Relaxed structures: Zn0.9375Cd0.0625S0.25Se0.75/AlP on GaAs0.5P0.5(110)

Each layer is strained to the substrate's lattice, and an alloy is one quasirandom cell.

A superlattice of the two layers (Al32Cd2P32S8Se24Zn30), relaxed in r2SCAN:
128
Lattice="7.839 0 0 0 11.086 0 0 0 31.3372" pbc="T T T"
Zn 3.856 11.07 0.845
Zn 0.062 0.04 0.949
Zn 0 5.651 0.894
Se 1.95 4.129 1.029
Se 5.89 4.128 1.037
Zn 3.921 5.64 0.968
S 1.956 9.641 0.979
Se 5.883 9.661 0.997
S 0.015 6.976 2.821
Se 3.912 1.237 2.943
Zn 1.986 8.235 2.894
S 0.01 1.268 2.977
Zn 1.912 2.616 2.969
Zn 5.929 2.603 2.967
S 3.91 6.874 2.982
Zn 5.859 8.18 2.953
Zn 3.917 5.538 4.908
Cd 0.006 5.579 4.899
Se 1.948 9.584 4.948
Se 5.894 9.591 4.949
Zn 0.006 11.05 4.919
Se 2.049 3.998 4.952
Se 5.794 3.993 4.957
Zn 3.916 10.995 4.972
Se 0.012 1.268 7.002
Se 3.909 1.256 7.006
Zn 1.966 2.712 7.005
Zn 5.875 2.687 7.012
Se 3.907 6.846 6.996
Zn 5.86 8.287 7.003
Se 0.014 6.942 7.102
Zn 1.98 8.339 7.059
Se 1.951 4.079 9.026
Se 5.889 4.077 9.02
S 1.962 9.623 9.013
Se 5.874 9.629 9.022
Zn 3.856 10.961 9.004
Zn 0 5.522 9.062
Zn 3.921 5.509 9.062
Zn 0.06 10.994 9.056
S 0.013 6.97 10.87
Zn 1.984 8.232 10.906
S 0.009 1.268 10.974
Se 3.911 1.257 10.986
Zn 1.906 2.623 10.982
Zn 5.934 2.609 10.966
S 3.907 6.865 10.975
Zn 5.855 8.177 10.973
Zn 3.916 5.508 12.889
Cd 0.002 5.567 12.944
Zn 0.001 11.043 12.916
Se 2.042 3.982 12.985
Se 5.796 3.981 12.967
Se 1.946 9.578 12.96
Se 5.893 9.578 12.985
Zn 3.919 10.988 13.001
Se 3.92 1.309 15.025
Se 7.837 1.328 14.978
Se 3.92 6.872 14.969
Zn 1.965 2.818 15.14
Zn 5.872 2.824 15.131
Se 7.837 6.977 15.137
Zn 1.991 8.413 15.133
Zn 5.846 8.415 15.151
P 1.958 4.213 16.994
P 5.879 4.213 16.991
Al 3.919 5.533 17.021
P 1.966 9.771 17.01
P 5.871 9.774 17.02
Al 0 11.081 17.03
Al 3.918 0.002 17.07
Al -0.001 5.532 17.076
P 0 1.464 18.891
P 3.918 1.475 18.914
Al 1.957 2.833 18.909
Al 5.88 2.833 18.907
P -0.001 7.003 18.925
P 3.919 7 18.886
Al 1.959 8.368 18.908
Al 5.878 8.368 18.912
Al -0.001 0.057 20.813
Al 3.918 0.057 20.822
P 1.958 4.233 20.827
P 5.879 4.232 20.827
Al 0 5.6 20.836
Al 3.918 5.6 20.814
P 1.96 9.773 20.826
P 5.878 9.774 20.826
P 0 1.46 22.731
P 3.918 1.462 22.734
Al 1.959 2.83 22.739
Al 5.878 2.83 22.741
P 0 7.01 22.741
P 3.919 7.006 22.731
Al 1.96 8.377 22.744
Al 5.878 8.375 22.74
Al 3.919 0.06 24.647
Al 0 5.604 24.649
Al -0.001 0.061 24.652
P 1.959 4.236 24.652
P 5.879 4.236 24.655
Al 3.919 5.604 24.651
P 1.96 9.777 24.663
P 5.878 9.779 24.652
P 3.92 1.468 26.553
P 7.838 1.464 26.568
Al 1.96 2.831 26.564
Al 5.879 2.836 26.572
P 3.92 7.002 26.572
P 7.838 7.005 26.558
Al 1.96 8.372 26.579
Al 5.878 8.374 26.563
Al 0.002 0.062 28.488
Al 3.918 0.068 28.465
P 1.96 4.237 28.481
P 5.879 4.235 28.499
Al 0.003 5.604 28.471
Al 3.916 5.607 28.499
P 1.963 9.785 28.495
P 5.877 9.786 28.474
Al 1.957 2.773 30.337
Al 5.88 8.307 30.32
P 0.009 1.434 30.414
P 3.912 1.445 30.378
Al 5.883 2.759 30.355
P 0.01 7.01 30.358
P 3.91 7.001 30.413
Al 1.959 8.351 30.381
